Relaxed structures: amorphous Si43La24Nb19Al14 oxide

A learned potential made each cell by melting and quenching, and DFT then relaxed it at 0 K.

A cell of the glass, with its volume free (Al5La8Nb7O67Si15), relaxed in r2SCAN+rVV10:
102
Lattice="11.2052 0 0 0 11.2052 0 0 0 11.2052" pbc="T T T"
Si 3.642 8.735 0.166
O 7.413 11.123 0.407
La 1.128 0.932 0.473
O 10.44 4.418 0.617
O 4.732 9.874 0.649
O 9.969 0.36 0.749
Al 6.862 1.682 0.861
O 6.613 3.605 0.895
O 5.149 1.311 0.992
La 1.914 4.654 1.043
O 9.144 9.206 1.135
O 2.693 8.17 1.302
Si 4.344 0.051 1.502
O 2.777 0.08 1.626
O 7.023 6.785 1.609
O 4.091 5.288 1.694
Nb 5.919 5.205 1.754
La 6.839 9.126 1.844
O 0.405 9.997 1.906
Si 10.006 10.379 1.905
O 0.732 6.463 1.963
La 9.506 6.335 2.066
O 1.655 2.539 2.268
O 7.56 1.666 2.521
Nb 1.133 8.232 2.557
O 5.028 10.743 2.93
O 10.529 8.085 3.345
O 9.373 10.857 3.294
O 6.314 4.92 3.489
O 9.12 4.878 3.949
O 2.145 8.44 4.006
O 0.67 4.05 4.13
O 7.012 9.076 4.101
O 3.676 1.466 4.195
Nb 1.801 2.302 4.157
Nb 7.892 1.639 4.322
Si 4.701 0.209 4.376
O 9.591 2.511 4.845
O 0.641 1.129 4.889
O 7.781 6.71 4.9
O 6.104 0.821 4.979
O 7.084 3.133 5.04
Al 7.428 4.966 5.012
Nb 10.465 4.532 5.225
La 9.825 9.488 5.167
Si 7.093 8.051 5.347
O 4.284 10.399 5.529
O 2.523 3.146 5.728
O 8.596 0.457 5.769
O 5.641 7.824 6.096
O 5.919 5.109 6.222
O 11.039 6.078 6.176
O 3.538 6.389 6.179
O 0.548 8.556 6.246
La 2.918 8.602 6.207
La 4.91 2.904 6.276
Nb 10.142 1.569 6.522
O 8.67 4.649 6.511
O 7.954 8.88 6.471
O 11.147 3.273 6.578
Si 5.038 6.386 6.688
O 10.579 10.872 7.031
La 6.369 10.506 7.114
Si 0.172 7.319 7.2
Al 1.632 2.948 7.308
O 6.299 1.569 7.727
O 9.005 2.153 7.869
O 0.6 1.518 7.966
O 3.183 2.268 7.982
O 1.779 4.461 8.088
Si 8.381 4.846 8.104
O 1.562 7.068 8.081
O 1.842 10.419 8.095
O 10.224 7.676 8.219
O 4.398 9.908 8.247
O 5.047 6.596 8.307
Si 0.383 11.122 8.278
O 7.846 6.313 8.459
O 7.228 3.765 8.637
Si 7.573 1.907 8.707
O 8.033 0.235 8.97
Si 1.831 5.729 8.979
O 9.721 4.556 9.056
Si 3.16 10.421 9.091
Al 8.89 7.424 9.281
Si 3.398 2.269 9.604
O 10.851 10.854 9.687
O 4.771 3.011 9.845
O 3.277 0.619 9.921
O 3.165 5.813 9.931
Si 4.72 6.351 9.852
O 8.27 8.955 9.853
O 0.703 5.636 10.158
O 2.684 9.374 10.239
O 7.328 2.17 10.336
Al 6.287 3.722 10.274
Si 10.337 5.201 10.425
Nb 8.829 10.598 10.482
O 2.195 2.814 10.565
O 5.797 5.405 10.567
O 9.488 6.568 10.733
O 4.718 7.702 10.742

A cell of the glass, with its volume free (Al5La9Nb6O66Si15), relaxed in r2SCAN+rVV10:
101
Lattice="11.1393 0 0 0 11.1393 0 0 0 11.1393" pbc="T T T"
O 5.621 2.591 0.043
Al 8.457 10.411 0.058
O 7.979 5.033 0.171
O 7.99 8.727 0.205
O 4.507 0.282 0.458
Si 3.447 5.575 0.544
Al 6.458 7.918 0.465
Si 5.923 1.097 0.552
O 1.868 5.875 0.898
Al 10.547 3.31 0.997
O 4.99 8.708 0.96
O 2.152 10.702 1.156
O 0.659 2.186 1.424
La 9.3 6.944 1.355
O 9.067 2.669 1.635
O 4.461 5.691 1.727
O 6.925 6.796 1.73
Si 3.507 0.168 1.757
O 10.807 4.913 1.782
O 8.665 11.039 1.785
O 0.223 8.561 1.944
La 11.053 10.95 2.048
O 2.834 8.131 2.143
O 6.295 1.173 2.151
O 6.929 4.049 2.345
Si 1.147 5.319 2.283
O 3.365 1.604 2.505
Si 4.361 8.679 2.475
Al 1.811 2.423 2.729
Nb 8.17 1.569 2.759
O 1.969 4.138 2.936
Nb 6.082 5.454 2.852
Si 1.407 8.114 2.93
O 4.179 10.293 2.866
O 1.077 6.544 3.372
O 9.005 7.502 3.542
O 5.114 7.803 3.555
O 9.731 0.992 3.835
O 1.068 1.397 3.943
O 4.835 4.2 3.968
O 1.565 9.075 4.225
O 7.386 2.266 4.331
La 5.09 1.668 4.394
O 7.083 5.859 4.575
Si 10.846 1.836 4.719
O 10.546 3.42 4.744
Si 8.46 6.832 4.878
Si 3.856 4.493 5.213
O 2.623 3.395 5.379
O 3.317 5.976 5.36
O 9.555 5.773 5.457
O 5.72 11.084 5.624
La 0.748 5.283 5.786
Si 2.086 9.287 5.782
La 5.289 7.481 5.888
O 3.695 9.261 5.985
La 8.395 3.856 6.142
O 7.878 7.745 6.098
O 10.75 1.333 6.241
O 1.451 10.582 6.428
O 4.742 3.806 6.485
O 1.375 8.028 6.577
O 3.534 1.104 6.843
O 8.122 1.623 6.971
Nb 5.053 10.587 7.28
Nb 3.185 2.934 7.359
O 6.041 9.096 7.646
Si 10.956 2.039 7.684
O 10.43 3.565 7.67
O 11 6.472 7.707
O 2.079 4.428 7.776
Al 2.108 0.162 7.867
O 4.731 6.55 7.903
O 1.429 1.872 7.999
Si 0.525 7.926 7.975
O 8.017 5.372 8.194
O 10.483 9.054 8.298
O 6.027 0.661 8.386
La 8.237 7.788 8.391
O 3.502 10.378 8.574
O 10.183 0.999 8.716
Nb 7.86 1.089 8.653
O 4.083 2.677 9.009
O 8.644 10.407 9.189
O 1.044 10.631 9.209
O 1.442 7.747 9.3
Si 10.505 10.525 9.262
Si 5.085 6.303 9.401
O 8.026 2.744 9.463
La 0.85 5.313 9.557
Nb 8.756 4.609 9.804
O 5.513 4.772 9.765
O 6.247 7.279 9.98
O 9.844 6.299 10.06
Si 4.687 3.482 10.254
O 10.476 3.717 10.449
O 3.75 6.583 10.417
La 2.776 9.261 10.426
O 7.118 0.424 10.858
O 10.276 10.441 10.92
O 3.367 4.065 11.055

A cell of the glass, with its volume free (Al5La8Nb7O67Si15), relaxed in r2SCAN+rVV10:
102
Lattice="11.472 0 0 0 11.472 0 0 0 11.472" pbc="T T T"
O 11.217 10.321 0.296
O 3.167 7.278 0.354
O 8.031 2.4 0.453
O 0.844 4.297 0.48
O 5.599 8.903 0.528
La 4.731 0.687 0.64
O 0.349 1.368 0.622
O 7.014 11.2 0.638
Si 6.72 3.296 0.705
Si 7.122 9.527 0.672
Nb 1.594 2.746 1.068
Si 10.897 0.17 1.236
O 7.292 4.759 1.204
La 1.765 9.033 1.261
O 9.361 0.479 1.379
O 5.876 2.396 1.772
O 1.146 6.49 1.797
O 7.83 9.163 2.084
O 9.877 5.054 2.215
O 2.851 3.472 2.415
O 3.057 0.6 2.518
Si 8.245 4.968 2.482
O 0.05 11.262 2.724
O 5.487 11.354 2.836
La 7.588 0.921 2.922
O 0.737 2.345 3.012
Nb 11.206 6.18 2.957
O 10.31 7.813 3.097
Al 8.499 8.016 3.15
O 7.868 6.365 3.199
O 8.044 3.642 3.405
O 2.022 8.628 3.609
Si 4.142 0.083 3.671
Si 0.176 1 3.822
Nb 2.617 2.436 3.975
O 4.577 7.677 4.304
Si 3.383 8.681 4.537
O 10.275 1.301 4.591
O 3.788 10.269 4.563
O 4.083 1.393 4.701
O 0.271 5.929 4.67
O 1.476 0.843 4.773
O 8.029 8.402 4.782
Si 7.776 3.495 5.038
O 7.619 11.013 5.017
O 7.121 2.02 5.109
O 2.293 3.402 5.45
O 10.026 9.912 5.36
O 6.806 4.616 5.547
La 6.408 6.776 5.514
La 0.266 8.615 5.489
Si 8.451 9.745 5.636
O 9.289 3.43 5.664
Si 10.022 2.025 6.114
O 2.753 8.438 6.079
Al 7.406 0.745 6.31
O 0.007 2.316 6.76
O 8.995 1.122 6.932
O 0.993 10.555 6.897
La 2.108 1.282 7.029
La 0.63 4.749 7.092
O 7.962 9.593 7.154
O 6.068 0.597 7.39
O 11.296 7.184 7.382
O 5.176 7.672 7.374
O 7.95 6.514 7.464
O 2.797 6.041 7.6
Nb 3.386 7.685 7.741
O 10.067 4.714 7.904
O 2.27 3.197 8.442
Si 8.791 5.503 8.435
Si 1.412 10.124 8.371
O 2.997 10.644 8.514
O 4.919 4.402 8.641
O 1.588 8.542 8.646
La 7.336 8.34 8.908
Si 5.82 0.736 8.951
O 4.451 1.622 9.234
Nb 11.167 7.39 9.228
O 7.771 4.629 9.303
O 10.432 9.183 9.408
O 0.635 11.067 9.442
O 9.446 6.675 9.514
Nb 3.706 3.426 9.579
O 0.807 5.79 9.574
O 4.077 8.481 9.623
O 5.335 10.74 9.63
Al 6.174 4.943 9.807
Si 3.859 10.093 9.807
O 7.005 1.17 9.888
O 9.577 0.202 10.218
Si 10.708 10.584 10.168
O 5.854 6.576 10.306
O 3.099 4.96 10.637
O 8.015 9.105 10.892
O 5.686 3.672 10.966
Al 4.765 7.627 11.13
O 0.65 7.712 11.068
Al 8.217 0.816 11.155
O 3.165 10.401 11.225
O 2.952 2.346 11.349
Nb 1.689 6.014 11.3

A cell of the glass, with its volume free (Al5La8Nb7O67Si15), relaxed in r2SCAN+rVV10:
102
Lattice="11.1788 0 0 0 11.1788 0 0 0 11.1788" pbc="T T T"
O 0.431 8.953 0.137
Si 1.571 10.067 0.053
O 0.936 0.405 0.262
O 5.109 0.256 0.553
O 8.887 0.893 0.685
O 5.247 3.348 0.709
Al 4.328 4.876 0.802
O 5.054 8.86 0.852
Nb 1.369 1.987 1.094
O 2.738 9.978 1.219
La 7.398 10.275 1.336
Si 4.33 10.2 1.402
O 10.998 2.945 1.454
O 8.673 4.537 1.485
O 0.541 5.661 1.512
O 3.165 1.639 1.646
O 5.441 5.991 1.561
Nb 5.021 1.846 1.706
O 2.939 4.4 1.785
Nb 7.839 6.211 1.803
O 9.284 7.296 1.845
Al 5.277 7.624 2.072
La 0.194 8.087 2.374
O 6.834 1.411 2.474
Si 1.74 5.201 2.477
O 6.906 8.043 2.528
La 9.048 2.497 2.567
O 0.446 10.284 2.751
O 2.277 6.721 2.919
O 4.938 10.554 2.855
O 1.192 1.621 3.254
O 7.327 5.524 3.641
O 4.42 7.932 3.605
O 8.229 10.312 3.567
O 4.794 2.315 3.651
Si 0.619 0.226 3.849
O 1.317 4.43 3.85
Al 6.293 1.543 4.198
Si 3.032 7.373 4.202
O 10.543 6.49 4.402
O 10.278 0.515 4.469
O 9.867 3.647 4.707
O 10.203 9.014 4.74
La 6.304 9.225 4.749
Al 11.122 4.873 4.834
O 2.028 8.471 4.799
Si 9.288 10.424 4.798
O 7.613 2.475 4.879
La 2.873 2.147 5.077
O 1.632 11.115 5.123
O 6.069 0.189 5.208
Si 7.345 6.001 5.164
O 3.334 6.201 5.275
O 8.195 7.409 5.295
Si 9.834 7.558 5.4
Si 8.643 3.385 5.772
O 5.897 6.516 5.771
O 7.992 4.863 6.099
O 4.759 4.195 6.173
O 8.542 10.459 6.207
Si 4.519 5.792 6.279
O 0.36 5.107 6.489
Nb 1.664 9.544 6.491
O 4.678 1.752 6.777
O 10.292 7.441 6.929
O 1.816 2.683 7.123
O 9.026 2.675 7.15
O 6.323 9.328 7.253
O 0.159 9.983 7.274
La 6.908 0.599 7.35
Si 5.112 3.156 7.421
O 1.759 7.782 7.441
O 3.085 10.398 7.366
O 4.026 6.155 7.764
O 6.622 3.094 7.9
Nb 0.649 6.313 7.867
O 4.094 3.618 8.625
Al 8.311 3.097 8.741
O 7.602 7.419 8.7
Nb 2.322 3.051 8.814
O 1.383 4.814 8.882
Si 3.382 10.885 8.921
Nb 6.172 8.948 9.034
La 9.824 8.972 8.976
O 4.957 10.552 9.145
O 2.947 1.231 9.194
O 8.519 4.803 9.264
O 6.013 5.399 9.288
Si 4.57 6.135 9.313
O 7.788 1.471 9.446
O 10.765 6.708 9.361
Si 7.489 6.023 9.535
O 4.865 7.715 9.569
O 9.953 11.075 9.61
O 2.386 9.972 9.828
O 9.818 2.646 9.93
O 7.519 9.684 10.097
Si 9.195 1.143 10.267
O 3.683 5.543 10.499
O 1.592 3.022 10.712
La 10.671 4.678 10.825
O 7.621 6.496 11.087

A cell of the glass, with its volume free (Al5La9Nb6O66Si15), relaxed in r2SCAN+rVV10:
101
Lattice="11.2214 0 0 0 11.2214 0 0 0 11.2214" pbc="T T T"
Si 5.099 5.261 0.053
Nb 8.092 7.225 0.121
O 9.594 8.623 0.156
O 10.958 3.997 0.492
O 5.376 3.764 0.591
Si 11.174 8.604 0.583
O 0.403 10.192 0.579
O 6.961 1.155 1.097
O 4.177 6.032 1.106
O 7.956 3.698 1.313
O 8.867 6.232 1.538
O 7.159 8.2 1.5
O 3.016 9.761 1.473
La 2.193 1.132 1.633
Al 6.444 2.779 1.585
Nb 10.038 2.855 1.563
O 0.199 7.938 2.041
O 0.15 1.832 2.25
Si 8.338 4.935 2.312
La 8.407 10.729 2.751
O 3.234 3.067 2.865
O 9.653 4.268 3.019
Si 6.68 8.404 3.041
O 8.847 1.763 3.068
O 6.109 9.948 3.086
O 5.761 2.519 3.191
O 6.977 5.164 3.153
La 4.261 5.433 3.212
O 2.711 7.189 3.646
O 5.485 7.487 3.612
Si 4.289 2.211 3.739
La 3.894 9.344 3.663
O 3.707 0.663 3.752
Nb 0.887 7.404 3.763
O 0.583 5.646 3.915
O 8.039 8.536 3.927
O 10.359 10.527 3.921
O 1.481 9.363 4.216
Si 8.816 1.985 4.674
Si 0.44 10.453 4.814
Al 7.137 4.789 4.88
O 1.321 0.63 4.99
O 8.058 3.336 5.118
O 8.099 0.603 5.17
O 10.304 2.185 5.355
O 4.051 2.427 5.39
O 5.487 4.742 5.389
O 8.326 5.958 5.375
La 10.311 4.786 5.533
Al 3.081 0.739 5.555
O 11.159 7.532 5.645
O 3.725 10.346 5.96
La 7.98 8.026 6.2
O 0.149 10.03 6.396
Al 4.636 3.756 6.526
Nb 0.567 1.861 6.655
O 5.796 0.288 6.85
Al 7.506 0.522 6.809
O 5.72 8.752 6.816
O 0.837 3.636 6.854
Si 0.033 8.5 6.988
O 2.421 1.309 7.126
Si 4.93 10.158 7.073
O 3.508 4.793 7.361
O 7.954 1.992 7.586
O 8.188 10.352 7.66
O 9.864 8.36 7.835
O 5.449 2.956 7.885
O 9.756 4.939 7.885
O 7.374 6.463 7.93
O 1.251 8.084 7.97
O 10.94 1.608 8.199
Si 6.943 2.776 8.536
O 4.46 10.182 8.624
Si 8.425 5.462 8.658
Si 3.073 4.8 8.91
La 5.447 7.671 9.026
La 3.771 1.337 9.082
O 7.553 4.144 9.082
O 1.823 5.849 9.194
Nb 8.963 9.693 9.219
O 2.516 3.388 9.448
Si 1.72 7.485 9.412
O 10.67 10.494 9.431
La 0.024 3.585 9.483
O 7.675 8.379 9.715
O 4.4 5.304 9.763
O 2.077 10.446 9.754
O 6.712 1.836 9.863
O 3.171 8.016 9.858
O 8.991 6.052 10.08
O 8.125 10.909 10.417
Si 0.687 11.011 10.351
O 0.684 7.774 10.618
O 0.939 1.336 10.732
Si 7.777 1.177 10.923
O 5.291 9.062 10.933
Nb 3.664 9.804 10.947
O 6.437 6.197 10.971
O 3.915 0.508 11.182
O 9.24 1.871 11.212

A cell of the glass, with its volume free (Al5La8Nb7O67Si15), relaxed in r2SCAN+rVV10:
102
Lattice="11.0918 0 0 0 11.0918 0 0 0 11.0918" pbc="T T T"
La 8.342 2.055 0.142
O 3.086 7.114 0.107
O 0.176 2.366 0.247
O 10.079 10.69 0.311
Si 3.683 5.756 0.618
O 9.18 8.2 0.634
O 7.531 10.357 0.641
Si 1.611 1.746 0.815
O 5.302 5.774 0.932
O 10.515 6.019 1.13
Al 3.854 10.2 1.352
O 5.361 3.186 1.488
Nb 10.964 7.852 1.517
O 4.209 0.766 1.739
O 2.555 2.745 1.739
O 9.326 3.488 1.812
O 5.326 9.398 1.832
O 1.112 0.659 1.892
Si 6.771 9.97 2.033
Al 10.677 10.984 1.998
Si 4.121 2.296 2.132
O 3.129 5.463 2.141
O 2.707 9.457 2.415
O 9.279 0.812 2.548
O 7.935 5.704 2.565
Nb 9.791 4.922 2.699
O 10.864 9.36 2.699
O 6.751 0.272 2.939
O 1.228 7.176 2.94
O 7.599 8.92 2.936
O 0.721 4.622 3.102
La 5.534 4.908 3.139
Si 1.924 5.721 3.217
Al 8.134 7.318 3.292
O 9.874 7.149 3.424
Si 8.111 0.869 3.645
O 4.2 2.895 3.661
Si 3.006 9.232 3.954
O 7.76 2.373 4.166
Al 0.114 8.107 4.407
O 4.135 8.113 4.388
O 9.575 4.3 4.516
La 1.932 2.911 4.566
O 2.696 5.424 4.611
O 7.037 7.03 4.658
O 3.591 10.654 4.65
O 0.012 1.36 4.86
O 1.71 8.876 4.883
O 8.311 10.949 4.877
Si 8.422 3.43 5.236
La 5.905 9.544 5.208
O 10.103 9.068 5.347
O 7.207 4.53 5.534
O 0.35 6.857 5.754
Si 7.365 6.134 5.969
Si 9.016 9.968 5.983
O 3.285 1.744 6.358
La 2.871 7.162 6.392
O 9.053 2.642 6.487
O 8.835 6.377 6.534
Nb 2.957 11.042 6.517
Nb 10.737 1.641 6.613
O 0.893 2.956 6.693
O 7.757 9.214 6.694
O 6.269 0.269 6.866
O 6.119 6.512 6.929
O 4.066 9.352 6.879
O 1.132 11.048 6.885
Si 10.38 6.706 6.97
O 9.491 10.978 7.182
O 2.452 5.317 7.732
O 10.765 5.296 7.773
O 10.437 7.856 8.091
Nb 7.371 10.788 8.202
O 3.49 0.109 8.397
Si 1.111 5.11 8.559
Si 5.96 6.533 8.582
O 2.212 8.545 8.709
O 10.96 1.397 8.79
La 3.354 2.495 8.849
O 4.707 7.539 8.798
La 0.056 9.974 8.859
O 5.504 5.011 8.952
Nb 4.146 9.433 9.037
O 7.847 1.133 9.198
O 1.18 3.624 9.246
O 5.963 9.926 9.168
O 7.35 6.835 9.296
O 8.765 9.614 9.461
Si 11.033 2.694 9.752
O 9.66 3.523 9.792
O 0.891 6.122 9.8
O 5.418 2.434 9.994
La 9.222 5.883 10.04
Al 1.854 7.533 10.102
O 2.377 1.369 10.553
Nb 5.651 4.109 10.652
O 3.582 4.462 10.731
O 3.619 9.796 10.75
O 7.472 4.257 10.971
O 0.713 8.493 11.082
Si 8.843 9.665 11.05
